Relaxed surfaces of Nd4Se5Te (I-4)

Miller indices refer to the conventional cell with roughly a = 9.1 Å, c = 27.1 Å. A slab's termination, or an adsorbate's site, needn't be the most stable one. Unless it was free, the lattice is the bulk crystal's, which may come from another functional.

A (123) slab (48 Nd, 60 Se and 12 Te atoms), relaxed in r2SCAN with the first 51 atoms held:
120
Lattice="14.9942 0 0 -2.7377 20.075 0 0 0 26.6376" pbc="T T F"
Se 12.447 7.973 11.396
Se 12.987 12.317 11.43
Se 8.455 1.22 11.459
Se 8.799 5.585 11.483
Se 1.54 14.683 11.452
Se 2.102 18.963 11.458
Se 0.81 8.985 11.598
Se 8.277 9.013 11.603
Te 4.872 15.681 11.614
Se 4.252 2.351 11.713
Se 12.398 15.682 11.718
Se 11.825 2.343 11.783
Nd 6.896 3.388 12.548
Nd 11.638 5.204 12.701
Nd -0.086 16.973 12.659
Nd 0.57 11.721 12.792
Nd 10.895 10.138 12.855
Nd 4.629 18.632 12.962
Nd 14.403 1.891 13.141
Nd 2.604 4.445 13.175
Nd 3.295 8.714 13.227
Se 3.481 11.897 13.223
Se -0.441 5.103 13.328
Te 5.395 6.167 13.327
Se 9.697 12.861 13.314
Nd 7.444 15.1 13.313
Nd 10.958 17.853 13.257
Te 7.743 18.512 13.326
Se -1.427 19.559 13.355
Nd 8.155 7.476 14.041
Nd 4.033 0.465 14.082
Nd 3.295 14.763 14.107
Nd 10.267 1.4 14.174
Nd 12.237 14.011 14.273
Se 2.12 17.495 14.543
Se 7.068 0.897 14.622
Te 9.114 4.235 14.597
Se 11.061 7.502 14.6
Se 13.187 10.949 14.584
Se 0.199 14.182 14.567
Se 12.987 0.048 15.128
Se 1.54 2.414 15.149
Se 9.709 15.779 15.094
Se 2.102 6.694 15.155
Se 5.717 9.026 15.156
Se 6.062 13.391 15.18
Te 4.872 3.412 15.312
Se -1.927 16.791 15.295
Se 5.54 16.819 15.301
Se 12.398 3.413 15.415
Se 1.514 10.157 15.41
Se 3.999 1.189 7.834
Te 7.586 7.779 7.805
Se 8.238 13.175 7.761
Se 11.686 0.682 7.889
Se 4.486 11.011 7.901
Se 0.077 7.967 8.104
Se 3.832 14.602 8.076
Se 11.88 14.656 8.142
Nd 6.538 15.12 8.886
Te 5.298 18.445 8.855
Nd 2.591 9.149 9.098
Te 10.634 10.482 9.139
Nd 7.129 10.674 9.073
Nd 3.444 3.498 9.227
Nd 13.232 2.429 9.342
Nd 11.886 17.251 9.329
Se -0.242 17.103 9.37
Se 6.3 3.955 9.545
Se 1.065 11.753 9.458
Nd 2.706 16.74 9.545
Nd 6.125 0.9 9.58
Se 12.287 5.141 9.561
Nd -0.717 14.177 9.631
Nd 10.08 7.393 9.652
Nd -1.302 9.929 9.654
Nd 10.015 13.426 10.091
Nd 3.874 12.65 10.294
Nd 7.965 19.707 10.267
Se 3.003 6.294 10.362
Nd 6.211 6.826 10.383
Nd -0.104 6.267 10.508
Te 8.969 16.481 10.461
Se 0.797 3.238 10.594
Se 4.864 9.527 10.947
Se 11.036 19.694 10.901
Se 6.91 12.991 10.99
Se 9.228 10.224 15.573
Nd 4.242 11.156 16.332
Nd 0.008 4.65 16.355
Nd 8.999 13.16 16.464
Nd 0.533 16.653 16.63
Nd 8.449 17.972 16.645
Nd -2.311 19.832 16.612
Nd 4.546 6.509 16.659
Nd -0.253 12.138 16.786
Se 9.696 0.396 16.921
Nd 11.916 9.462 16.945
Nd 10.724 5.734 17.124
Se 11.853 12.97 17.083
Se 0.545 19.539 17.103
Nd 7.703 2.679 17.222
Te 7.528 6.114 17.237
Se 13.486 6.869 17.352
Te 2.479 14.11 17.419
Nd 5.606 14.939 17.518
Nd 1.169 8.216 17.637
Nd 7.64 9.176 17.72
Nd 12.2 1.657 17.81
Nd 3.175 2.568 17.834
Se 0.081 2.236 18.238
Se 2.292 5.34 18.272
Se 3.93 8.924 18.267
Se 8.17 15.566 18.265
Se 10.505 18.976 18.381
Te 6.6 12.001 18.49
Se -0.697 10.181 18.68
Se 10.186 3.508 18.777
Se 10.14 8.259 18.767
Se 5.651 2.449 19.064

A (213) slab (48 Nd, 60 Se and 12 Te atoms), relaxed in r2SCAN with the first 46 atoms held:
120
Lattice="14.9942 0 0 2.7377 20.075 0 0 0 28.4864" pbc="T T F"
Nd 6.8 2.661 11.897
Nd 3.486 14.305 11.999
Nd 13.621 15.787 12.004
Nd 11.593 1.223 12.096
Nd 7.373 7.675 12.143
Nd 2.748 9.383 12.147
Se 9.95 6.548 13.025
Se 2.529 6.502 13.079
Se 9.377 19.931 13.103
Se 5.971 13.179 13.207
Se 13.498 13.158 13.187
Te 16.903 19.875 13.19
Se 9.34 3.09 13.331
Se 5.85 5.385 13.33
Se 5.47 9.799 13.295
Te 16.38 16.483 13.322
Te 12.661 18.795 13.331
Se 1.923 12.176 13.445
Se 2.503 0.543 13.877
Se 0.562 3.843 13.94
Se 13.32 7.305 13.916
Te 11.295 10.656 13.897
Se 9.328 13.911 13.934
Se 7.222 17.37 13.91
Nd 14.408 10.355 14.134
Nd 8.08 11.167 14.318
Nd 3.473 3.752 14.397
Nd 10.137 16.939 14.376
Nd 4.177 17.834 14.401
Se 11.97 1.516 15.155
Se 6.051 2.503 15.202
Nd 8.142 5.106 15.219
Se 7.976 8.267 15.221
Se 1.941 9.247 15.205
Se 12.976 15.949 15.181
Nd 8.771 0.849 15.25
Nd 4.129 11.57 15.304
Nd 15.742 14.212 15.318
Se 3.844 14.95 15.255
Nd 14.88 18.368 15.507
Nd 6.8 14.93 15.595
Nd 15.742 6.499 15.696
Nd 10.883 7.981 15.702
Nd 15.004 1.577 15.844
Nd 11.593 13.492 15.793
Nd 7.373 19.944 15.84
Se 3.25 16.797 7.681
Nd 3.023 14.03 8.336
Nd 5.726 17.145 8.98
Se 5.614 14.216 9.447
Te 1.57 4.623 9.516
Te 12.155 6.543 9.451
Se 8.318 18.448 9.479
Se 4.436 19.85 9.765
Te 14.113 18.52 9.96
Se 9.062 1.628 10.209
Se 7.378 5.224 10.231
Se 3.169 11.708 10.158
Se 16.167 14.978 10.17
Se 5.007 8.376 10.268
Nd 17.128 17.889 10.374
Nd 10.98 18.948 10.659
Nd 10.155 4.583 10.822
Nd 4.239 5.615 10.822
Nd 5.934 11.391 10.834
Se 13.104 3.341 11.115
Se 8.801 10.602 11.261
Se 10.871 15.833 11.277
Se 14.858 9.133 11.383
Nd 0.95 2.072 11.476
Se 3.975 2.576 11.475
Se 4.74 16.965 11.636
Nd 14.802 5.897 11.664
Nd 11.901 8.428 11.715
Nd 6.783 19.444 11.727
Nd 10.795 12.918 11.843
Se 10.018 18.749 16.573
Se 2.625 18.814 16.629
Se 10.678 5.226 16.709
Se 6.624 12.179 16.685
Se 3.256 5.41 16.776
Se 2.725 2.013 16.948
Se 5.802 17.621 16.914
Se 14.067 4.364 16.977
Te 13.631 8.77 16.965
Te 14.121 12.193 16.96
Se 9.403 15.33 17.049
Te 10.035 11.064 17.138
Se 4.664 9.371 17.391
Se 6.588 5.877 17.507
Se 15.61 16.235 17.541
Se 2.641 12.729 17.664
Nd 11.736 2.593 17.927
Nd 1.427 9.912 18.04
Se 13.556 19.65 17.97
Te 8.467 2.567 18.103
Nd 5.246 3.229 18.05
Nd 3.533 15.964 18.103
Nd 7.596 8.994 18.225
Nd 12.835 6.352 18.733
Se 5.237 0.246 18.835
Nd 1.439 3.955 18.784
Se 10.317 7.951 18.795
Nd 8.399 13.054 18.808
Se 14.346 1.523 18.858
Se 15.92 6.88 18.92
Nd 7.915 17.266 18.88
Se 6.134 14.783 19.097
Nd 16.241 18.806 19.123
Nd 10.828 19.655 19.18
Nd 4.212 7.065 19.298
Nd 4.715 11.563 19.334
Nd 8.868 5.569 19.381
Se 3.854 4.289 20.31
Se 7.325 11.02 20.36
Se 6.862 7.36 20.546
Se 2.962 9.656 20.488
Se 3.13 17.357 20.464
Se 10.117 17.379 20.545
Te 11.523 4.292 20.608

A (213) slab (80 Nd, 100 Se and 20 Te atoms), relaxed in r2SCAN with the first 46 atoms held:
200
Lattice="14.9942 0 0 2.7377 20.075 0 0 0 35.8814" pbc="T T F"
Nd 6.8 14.93 15.595
Nd 15.742 6.499 15.696
Nd 10.883 7.981 15.702
Nd 15.004 1.577 15.844
Nd 11.593 13.492 15.793
Nd 7.373 19.944 15.84
Se 9.95 18.817 16.722
Se 6.64 12.125 16.801
Se 17.523 18.771 16.776
Se 3.233 5.373 16.904
Se 10.76 5.352 16.884
Te 14.165 12.069 16.888
Se 2.732 1.993 16.992
Te 13.643 8.677 17.02
Te 9.923 10.989 17.029
Se 9.34 15.359 17.029
Se 5.85 17.654 17.027
Se 14.179 4.37 17.142
Te 8.557 2.85 17.595
Se 6.591 6.105 17.631
Se 4.484 9.564 17.607
Se 2.503 12.812 17.575
Se 15.556 16.112 17.638
Se 13.32 19.574 17.613
Nd 11.67 2.549 17.831
Nd 5.342 3.361 18.016
Nd 7.399 9.133 18.074
Nd 1.439 10.028 18.098
Nd 3.473 16.021 18.095
Se 5.238 0.461 18.919
Se 14.198 1.441 18.902
Se 10.238 8.143 18.879
Nd 8.771 13.118 18.948
Se 11.97 13.784 18.853
Se 6.051 14.772 18.9
Nd 8.142 17.375 18.917
Nd 1.392 3.764 19.001
Nd 13.004 6.406 19.015
Se 1.106 7.144 18.953
Nd 12.142 10.562 19.205
Nd 4.062 7.124 19.292
Nd 8.145 0.175 19.399
Nd 15.742 18.768 19.394
Nd 8.855 5.686 19.491
Nd 4.635 12.138 19.538
Nd 15.004 13.846 19.542
Se 3.343 16.738 7.701
Nd 3.066 13.995 8.439
Nd 5.792 17.061 9.064
Te 1.572 4.593 9.43
Te 12.157 6.542 9.42
Se 5.662 14.131 9.533
Se 8.336 18.42 9.498
Se 4.55 19.814 9.726
Te 14.135 18.533 9.922
Se 3.102 11.683 10.246
Se 9.072 1.714 10.294
Se 7.342 5.223 10.325
Se 4.943 8.357 10.314
Se 16.225 14.99 10.252
Nd 17.187 17.866 10.324
Nd 10.993 18.989 10.62
Nd 4.211 5.553 10.813
Nd 10.195 4.575 10.853
Nd 5.874 11.331 10.872
Se 13.032 3.31 11.119
Se 8.719 10.618 11.291
Nd 1.022 2.062 11.365
Se 14.818 9.131 11.396
Se 10.862 15.945 11.36
Se 4.043 2.595 11.55
Nd 14.72 5.815 11.569
Nd 11.905 8.402 11.713
Se 4.742 16.946 11.708
Nd 6.823 19.472 11.744
Nd 10.698 13.018 11.811
Nd 13.689 15.961 12.025
Nd 11.505 1.162 12.125
Nd 6.904 2.829 12.132
Nd 7.213 7.657 12.211
Nd 2.682 9.343 12.174
Nd 3.464 14.249 12.187
Se 13.373 13.157 12.849
Se 2.395 6.46 12.912
Te 16.989 19.921 12.872
Se 9.913 6.622 12.954
Se 9.47 19.959 12.981
Se 5.95 13.076 13.231
Te 12.677 18.75 13.33
Se 5.424 9.745 13.423
Te 16.419 16.508 13.364
Se 9.476 3.127 13.502
Se 5.803 5.439 13.477
Se 1.849 12.161 13.516
Te 11.271 10.623 13.829
Se 2.472 0.579 13.92
Se 0.546 3.779 13.852
Se 13.331 7.192 13.931
Se 7.278 17.407 13.927
Se 9.256 13.951 13.983
Nd 14.421 10.338 14.116
Nd 8.046 11.112 14.33
Nd 3.438 3.695 14.427
Nd 10.164 16.955 14.374
Nd 4.16 17.88 14.471
Se 12.027 1.428 15.141
Se 13.028 15.89 15.099
Se 6.072 2.476 15.184
Se 7.975 8.262 15.198
Se 1.934 9.212 15.187
Se 3.859 14.944 15.245
Nd 8.81 0.812 15.31
Nd 8.17 5.12 15.309
Nd 4.109 11.547 15.372
Nd 15.798 14.217 15.406
Nd 14.905 18.373 15.525
Se 3.927 4.374 20.408
Se 7.208 11.019 20.368
Se 14.783 10.977 20.403
Se 3.232 17.628 20.488
Se 10.699 17.587 20.462
Te 11.405 4.297 20.554
Se 6.615 7.593 20.694
Se 3.077 9.839 20.674
Se 2.758 14.261 20.66
Te 10.857 0.89 20.77
Te 7.203 3.259 20.803
Se 14.165 16.662 20.861
Se 6.548 18.287 21.133
Se 1.817 1.802 21.215
Se 14.81 4.969 21.266
Se 12.825 8.299 21.292
Se 10.559 11.772 21.277
Te 8.527 15.038 21.339
Nd 4.76 1.213 21.721
Nd 13.698 2.211 21.725
Nd 11.656 14.861 21.656
Nd 15.722 8.184 21.817
Nd 5.39 15.571 21.842
Se 16.161 19.398 22.522
Se 7.537 0.265 22.58
Se 3.369 6.937 22.649
Nd 5.329 9.642 22.575
Se 14.231 13.707 22.591
Nd 6.018 5.522 22.71
Se 5.28 12.708 22.684
Nd 16.415 16.065 22.693
Nd 4.199 19.378 22.713
Se 9.073 5.799 22.796
Nd 13.045 18.693 22.922
Nd 8.837 17.797 23.007
Nd 12.901 10.993 23.143
Nd 8.184 12.369 23.137
Nd 9.286 2.685 23.16
Nd 1.93 4.207 23.286
Nd 12.161 6.092 23.262
Se 4.647 3.209 23.798
Se 12.137 3.212 23.981
Se 15.463 9.896 24.137
Se 3.883 16.822 24.12
Se 7.811 9.541 24.163
Se 6.782 19.727 24.168
Se 0.43 1.796 24.296
Se 14.963 6.447 24.325
Se 11.265 8.793 24.399
Te 10.879 13.225 24.435
Te 11.389 16.631 24.416
Te 7.256 15.701 24.665
Se 2.04 13.887 24.774
Se 3.818 10.192 24.917
Se 14.918 17.226 25.04
Se 10.219 0.576 25.172
Nd 13.109 0.164 25.377
Nd 13.725 14.388 25.433
Nd 8.904 6.932 25.548
Nd 2.522 7.618 25.484
Nd 4.98 13.654 25.707
Se 8.177 3.831 25.831
Te 5.659 6.686 25.86
Nd 13.73 8.458 26.152
Nd 10.081 10.766 26.18
Se 7.602 12.366 26.187
Se 2.362 4.601 26.324
Se 11.646 6.015 26.319
Se 13.168 11.349 26.321
Nd 5.683 18.052 26.308
Nd 5.044 3.475 26.521
Nd 10.991 3.241 26.569
Nd 16.536 11.567 26.644
Nd 17.083 16.131 26.729
Nd 6.094 9.991 26.763
Se 3.079 19.112 26.911
Nd 1.128 1.998 27.059
Se 3.784 1.105 27.572
Se 13.255 2 27.695
Se 16.128 8.776 27.693
Se 4.726 15.728 27.721
Se 15.283 14.159 27.838
Se 4.163 11.893 27.9
Te 8.753 8.778 28.101

A (301) slab (64 Nd, 80 Se and 16 Te atoms), relaxed in r2SCAN with the first 62 atoms held:
160
Lattice="9.0609 0 0 -4.5304 40.9207 0 0 0 27.6259" pbc="T T F"
Se 3.896 16.024 11.69
Se -2.898 36.384 11.718
Nd 0 1.825 11.763
Se 0.66 17.114 11.823
Nd 1.04 23.269 11.869
Nd 4.53 4.09 12.015
Se 0.634 29.635 11.957
Se 6.175 10.171 12.054
Se 3.87 30.727 12.066
Nd 3.243 27.837 12.182
Se 7.481 13.478 12.34
Te 2.963 1.232 12.403
Nd 6.792 16.513 12.352
Se 1.597 4.423 12.678
Nd 0 10.645 12.745
Te 3.828 24.807 12.746
Nd -2.463 39.157 12.658
Nd 1.249 32.386 12.818
Se 0.716 26.192 12.887
Te 0.703 38.435 12.859
Se 6.08 19.339 12.988
Se 3.814 39.817 13.026
Nd -2.068 25.467 13.101
Se 2.886 10.031 13.315
Se -1.633 22.556 13.408
Nd 3.49 36.742 13.377
Nd 2.334 7.15 13.612
Se 5.251 6.512 13.843
Se 1.58 13.319 13.763
Se 3.81 33.801 13.766
Se 0.623 35.101 13.862
Se -0.623 7.801 14.035
Nd 4.53 21.853 13.994
Te -2.963 28.333 14.009
Nd 5.818 0.345 14.076
Nd -2.334 34.372 14.132
Nd 2.269 16.283 14.42
Se 2.981 19.18 14.421
Se -1.597 31.507 14.443
Nd 7.812 4.923 14.457
Se 8.427 2.049 14.692
Se 1.633 22.41 14.72
Se 5.19 3.139 14.825
Nd 0 28.771 14.764
Nd 5.571 9.295 14.87
Se 5.165 15.66 14.958
Nd 4.53 31.036 15.017
Se -0.66 16.753 15.068
Se -2.886 37.117 15.056
Nd -1.288 13.862 15.184
Se -1.58 40.424 15.342
Nd 2.262 2.538 15.354
Te 2.963 28.178 15.405
Te -0.703 10.832 15.747
Nd 2.068 25.182 15.66
Se 1.597 31.369 15.68
Nd 0 37.591 15.747
Nd 5.779 18.412 15.82
Se 5.246 12.218 15.889
Te 5.233 24.46 15.861
Se 1.549 5.365 15.99
Se -0.716 25.843 16.028
Se 5.896 0.669 7.768
Te 1.718 15.273 7.85
Se -0.777 20.441 7.902
Se 8.158 6.002 7.987
Se -1.535 35.383 8.133
Nd -0.571 8.781 8.239
Nd 5.866 28.633 8.292
Se -0.527 29.854 8.448
Se 2.885 18.631 8.554
Nd 1.789 21.238 8.632
Nd 6.826 3.24 8.66
Se 5.89 9.435 8.719
Nd -1.3 32.664 8.74
Se 5.111 31.222 8.825
Nd 4.443 16.059 8.937
Se 0.634 2.599 9.003
Te 7.386 15.013 8.959
Nd 0.035 17.765 9.024
Se 1.969 24.051 9.036
Se 3.954 3.867 9.102
Se 3.193 27.696 9.05
Nd 3.312 0.958 9.218
Nd -3.443 37.255 9.168
Te -0.636 38.728 9.393
Te 0.607 11.404 9.487
Nd 2.216 30.431 9.544
Se 1.453 33.183 9.814
Se -3.866 40.116 9.808
Nd 1.333 5.309 9.855
Nd 6.578 12.245 9.93
Se 3.859 12.806 9.934
Se 6.192 18.255 9.86
Nd 4.619 24.676 9.872
Se 2.896 36.69 10.205
Nd 2.313 39.54 10.182
Se -1.65 23.986 10.296
Nd 3.435 9.976 10.498
Nd -2.024 20.996 10.629
Se 3.77 6.939 10.749
Se -2.84 27.373 10.742
Se 0.519 8.081 10.795
Nd 0.038 35.829 10.773
Nd 1.265 14.297 10.875
Se 4.159 21.785 10.862
Te 6.077 1.433 11.125
Se 0.787 20.481 11.217
Nd 6.657 7.43 11.314
Se 7.462 4.594 11.404
Nd 3.445 18.936 11.466
Se -1.58 33.122 11.482
Nd -2.268 30.271 11.599
Se 2.825 36.88 16.202
Se 2.816 8.584 16.285
Nd 2.413 11.557 16.29
Se -0.75 19.965 16.407
Nd -1.074 22.901 16.44
Se 5.291 33.453 16.781
Se -0.651 34.774 16.927
Se 1.514 40.378 16.937
Se 4.956 21.097 16.979
Nd 2.068 20.329 17.07
Nd 5.895 27.426 17.1
Nd 2.326 34.065 17.096
Te 1.579 14.344 17.15
Nd 6.739 2.32 17.254
Se 2.959 17.503 17.265
Nd -0.059 7.813 17.354
Nd -1.241 31.873 17.412
Se 7.58 5.044 17.538
Se -0.583 28.956 17.643
Nd 4.562 15.038 17.707
Se 6.095 8.46 17.772
Se 5.144 30.172 17.795
Nd 0.03 16.957 17.927
Nd -3.206 36.263 17.898
Se 0.442 1.597 17.97
Se 1.556 23.19 18.023
Se 3.821 2.617 18.121
Nd 2.234 29.66 18.133
Nd -1.654 40.705 18.141
Nd 6.683 11.294 18.328
Nd 1.33 4.263 18.563
Te 7.418 14.26 18.589
Se 6.223 17.567 18.625
Nd 4.301 23.734 18.64
Se 3.617 26.549 18.684
Nd 2.583 38.104 18.751
Te -0.546 37.839 18.941
Se -3.888 39.005 18.889
Nd 3.389 8.895 19.037
Te 0.613 10.396 19.076
Nd -1.805 20.183 19.088
Se 1.186 32.107 19.102
Se 3.987 11.699 19.158
Se -2.068 23.044 19.344
Se 3.46 35.471 19.41
Se 0.794 19.29 19.617
Se 1.517 6.805 19.739

A (112) slab (32 Nd, 40 Se and 8 Te atoms), relaxed in r2SCAN with the first 36 atoms held:
80
Lattice="12.814 0 0 0 14.9942 0 0 0 29.4883" pbc="T T F"
Nd 8.843 6.8 11.937
Se 4.825 2.529 11.96
Se 5.821 5.85 12.523
Nd 10.162 11.593 12.543
Se 3.814 13.32 12.53
Nd 12.144 4.129 12.628
Se 1.582 1.941 13.204
Se 8.018 9.34 13.187
Se 2.516 7.976 13.502
Se 7.121 0.562 13.553
Se 11.18 6.64 13.902
Nd 7.077 3.473 14.017
Nd 2.652 10.883 14.045
Te 11.209 14.165 14.001
Se 10.3 2.503 14.445
Nd 5.543 8.142 14.413
Te 12.203 9.923 14.448
Nd 4.072 0.748 14.467
Se 8.041 6.051 15.148
Te 1.605 13.643 15.107
Se 0.586 4.484 15.413
Se 9 11.97 15.387
Nd 0 1.439 15.749
Nd 9.611 8.771 15.671
Se 4.802 3.233 15.949
Se 4.827 10.76 15.936
Nd 8.742 0.01 16.029
Nd 0.864 7.399 15.984
Se 3.891 6.591 16.434
Nd 10.378 4.635 16.519
Se 5.693 14.179 16.466
Nd 11.983 12.142 16.654
Se 8.012 2.732 17.008
Se 1.58 10.238 17.04
Te 7.018 8.557 17.338
Se 2.514 1.106 17.399
Se 0.363 3.38 7.774
Te 5.74 12.213 8.531
Nd 1.077 5.942 8.665
Se 3.834 4.858 8.779
Te 7.858 1.62 8.977
Nd 10.615 3.343 9.02
Se 1.906 8.692 9.291
Se 6.874 7.311 9.587
Se 2.797 14.85 9.618
Nd 6.302 4.241 10.092
Se 11.272 5.955 10.063
Nd 3.232 11.638 10.051
Nd 2.287 2.642 10.25
Nd 7.322 10.139 10.346
Se 10.189 9.286 10.592
Se 12.052 1.648 10.737
Nd 5.75 14.729 10.722
Nd 3.974 7.296 10.808
Se 8.352 13.127 11.013
Te 0.365 11.466 11.253
Se 1.644 5.42 11.441
Se 8.96 3.865 11.604
Nd 12.756 8.232 11.707
Nd 9.466 0.795 11.93
Se 4.794 9.952 11.871
Nd 1.008 14.379 12.028
Nd 3.392 12.884 17.513
Nd 6.475 5.253 17.631
Se 11.245 7.308 17.573
Se 11.305 14.727 17.553
Nd 2.498 4.122 17.751
Nd 7.31 11.884 17.816
Nd 3.805 8.91 18.24
Nd 5.715 1.466 18.29
Se 12.366 3.28 18.39
Se 10.077 10.648 18.365
Se 7.904 14.494 18.878
Se 1.687 6.779 18.961
Se 8.985 5.344 19.182
Se 4.82 3.914 19.577
Nd 9.333 8.208 19.683
Te 4.795 11.432 19.839
Nd 11.991 5.684 19.921
Se 11.04 7.602 21.694

A (112) slab (48 Nd, 60 Se and 12 Te atoms), relaxed in r2SCAN with the first 40 atoms held:
120
Lattice="12.814 0 0 0 14.9942 0 0 0 35.2809" pbc="T T F"
Se 8.041 6.051 15.148
Te 1.605 13.643 15.107
Se 0.586 4.484 15.413
Se 9 11.97 15.387
Nd 0 1.439 15.749
Nd 9.611 8.771 15.671
Se 4.802 3.233 15.949
Se 4.827 10.76 15.936
Nd 8.742 0.01 16.029
Nd 0.864 7.399 15.984
Se 3.891 6.591 16.434
Nd 10.378 4.635 16.519
Se 5.693 14.179 16.466
Nd 11.983 12.142 16.654
Se 8.012 2.732 17.008
Se 1.58 10.238 17.04
Te 7.018 8.557 17.338
Se 2.514 1.106 17.399
Nd 6.407 5.342 17.594
Nd 2.436 4.062 17.73
Se 11.203 7.213 17.688
Nd 7.238 11.67 17.652
Nd 3.204 13.004 17.672
Se 11.232 14.786 17.753
Se 12.228 3.112 18.316
Nd 3.755 8.855 18.335
Se 10.221 10.582 18.323
Nd 5.737 1.392 18.421
Se 1.611 6.602 18.979
Se 7.989 14.198 18.997
Se 8.923 5.238 19.295
Se 0.714 12.818 19.345
Se 4.773 3.902 19.694
Nd 0.67 0.735 19.809
Nd 9.059 8.145 19.838
Te 4.802 11.427 19.794
Nd 11.95 5.404 20.205
Te 5.796 7.185 20.24
Se 3.893 14.759 20.237
Nd 10.479 13.005 20.26
Se 0.378 3.392 7.75
Te 5.665 12.13 8.465
Nd 1.094 5.952 8.655
Se 3.843 4.875 8.787
Te 7.917 1.63 8.923
Nd 10.645 3.376 9.021
Se 1.949 8.686 9.311
Se 6.833 7.317 9.645
Se 2.756 14.802 9.574
Se 11.265 6.003 10.019
Nd 6.32 4.214 10.099
Nd 3.185 11.544 10.053
Nd 2.264 2.639 10.194
Nd 7.269 10.183 10.362
Se 10.126 9.32 10.617
Nd 5.721 14.639 10.598
Se 12.051 1.696 10.776
Nd 3.984 7.229 10.886
Se 8.312 13.084 11.024
Te 0.327 11.51 11.248
Se 1.614 5.392 11.432
Se 8.954 3.909 11.617
Nd 12.748 8.268 11.649
Se 4.854 2.327 11.695
Nd 9.386 0.833 11.843
Nd 8.792 6.882 11.913
Se 4.769 9.918 11.893
Nd 1.11 14.397 12.012
Se 3.925 13.283 12.529
Se 5.81 5.741 12.642
Nd 12.117 4.138 12.707
Nd 10.066 11.517 12.662
Se 1.647 2.004 13.227
Se 7.941 9.362 13.268
Se 7.068 0.547 13.538
Se 2.461 8.005 13.483
Se 11.196 6.701 13.793
Te 11.207 14.211 13.797
Nd 7.132 3.454 14.108
Nd 2.622 10.881 14.065
Se 10.269 2.502 14.433
Te 12.233 9.946 14.391
Nd 4.117 0.748 14.483
Nd 5.517 8.146 14.506
Te 7.955 10.874 20.849
Se 1.62 3.437 20.939
Se 7.058 1.774 21.133
Se 2.504 9.211 21.156
Se 11.206 0.536 21.56
Nd 3.057 6.166 21.583
Se 11.273 7.919 21.673
Nd 6.512 13.672 21.748
Nd 7.351 4.624 21.77
Nd 2.416 12.313 21.901
Se 12.071 11.313 22.053
Se 10.419 3.89 22.205
Nd 4.067 1.942 22.305
Nd 5.299 9.466 22.41
Se 1.613 0.055 22.714
Se 7.946 7.713 22.955
Nd 9.721 10.177 23.281
Se 9.156 13.24 23.276
Se 4.902 4.636 23.354
Nd 9.023 1.388 23.477
Nd 0.143 2.548 23.45
Se 4.886 12.04 23.474
Nd 0.774 9.136 23.614
Te 0.51 5.762 23.736
Nd 12.123 13.67 23.93
Nd 10.155 6.243 24.048
Se 6.096 0.52 24.149
Se 3.564 7.935 24.177
Se 1.428 11.746 24.639
Se 8.163 4.006 24.694
Se 2.723 2.577 24.977
Se 11.291 1.115 25.298
Nd 3.082 5.45 25.571
Te 11.114 8.793 25.634
Nd 5.673 2.919 25.701
Se 4.822 4.783 27.556

A (101) slab (32 Nd, 40 Se and 8 Te atoms), relaxed in r2SCAN with the first 39 atoms held:
80
Lattice="9.0609 0 0 -4.5304 14.2934 0 0 0 31.95" pbc="T T F"
Se 1.597 6.004 12.161
Nd 5.818 1.724 12.67
Se -2.886 11.755 12.758
Nd 0 12.073 13.532
Se -0.634 3.261 13.63
Nd 2.334 8.474 13.646
Se 2.95 0.634 13.732
Se 5.251 7.801 13.738
Se 5.19 4.298 13.99
Nd -1.249 6.12 14.004
Se 2.886 11.353 13.961
Se -0.623 9.022 14.197
Nd 2.262 3.599 14.381
Se 6.11 0.181 15.09
Nd 5.571 10.307 15.327
Se 1.549 6.229 15.596
Nd 6.799 2.94 16.354
Te -0.703 11.626 16.507
Nd 3.243 0.413 16.593
Se 0.634 2.218 16.75
Se 2.898 9.286 16.682
Se -3.814 12.951 16.937
Se -1.549 5.772 16.964
Nd 2.463 12.197 16.993
Se 3.87 3.263 17.086
Nd 0 8.476 17.107
Se 6.163 8.867 17.934
Nd 1.249 4.728 18.17
Te 6.098 0.515 18.483
Nd 0 0.785 19.313
Se 3.81 5.912 19.393
Nd -2.463 11.381 19.435
Te 0.703 10.632 19.48
Se 7.464 3.526 19.573
Nd 3.49 8.869 19.631
Te 2.963 0.07 19.815
Se 0.623 7.163 19.761
Nd 6.727 6.394 19.871
Se 3.814 11.949 19.934
Te 4.283 0.355 7.228
Se -0.859 8.724 8.101
Se 2.699 11.853 8.15
Nd 3.103 3.154 8.158
Se 0.602 5.059 8.18
Nd 6.99 6.167 8.251
Se 4.016 6.052 8.427
Se 0.763 1.493 8.499
Nd -0.151 11.603 8.516
Nd 7.142 0.371 8.639
Se -2.929 11.667 9.372
Te 6.146 3.28 9.511
Nd 1.499 7.529 9.558
Nd -0.038 3.532 10.688
Se 3.933 8.71 10.747
Nd -2.535 14.172 10.847
Te 0.587 13.574 10.862
Se -1.618 6.432 11.021
Nd 3.445 11.609 11.007
Se 0.689 10.038 11.113
Te 2.994 2.911 11.202
Nd -2.224 9.362 11.289
Se 8.304 0.425 11.47
Nd 4.548 5.786 11.469
Nd 4.522 2.911 20.021
Se 1.607 3.093 20.598
Se 6.152 8.977 21.273
Nd 1.338 13.11 21.61
Nd 1.976 5.543 22.123
Se 8.454 0.453 22.172
Nd 0.055 9.522 22.329
Se 5.066 4.891 22.384
Se -1.576 12.086 22.353
Se 5.096 1.531 22.63
Nd 7.706 3.229 22.573
Nd 2.204 0.885 22.727
Se 2.88 8.216 22.667
Se -0.825 6.446 22.951
Nd 5.482 7.399 23.431
Se 1.704 11.321 23.663
Se 1.198 3.36 24.039
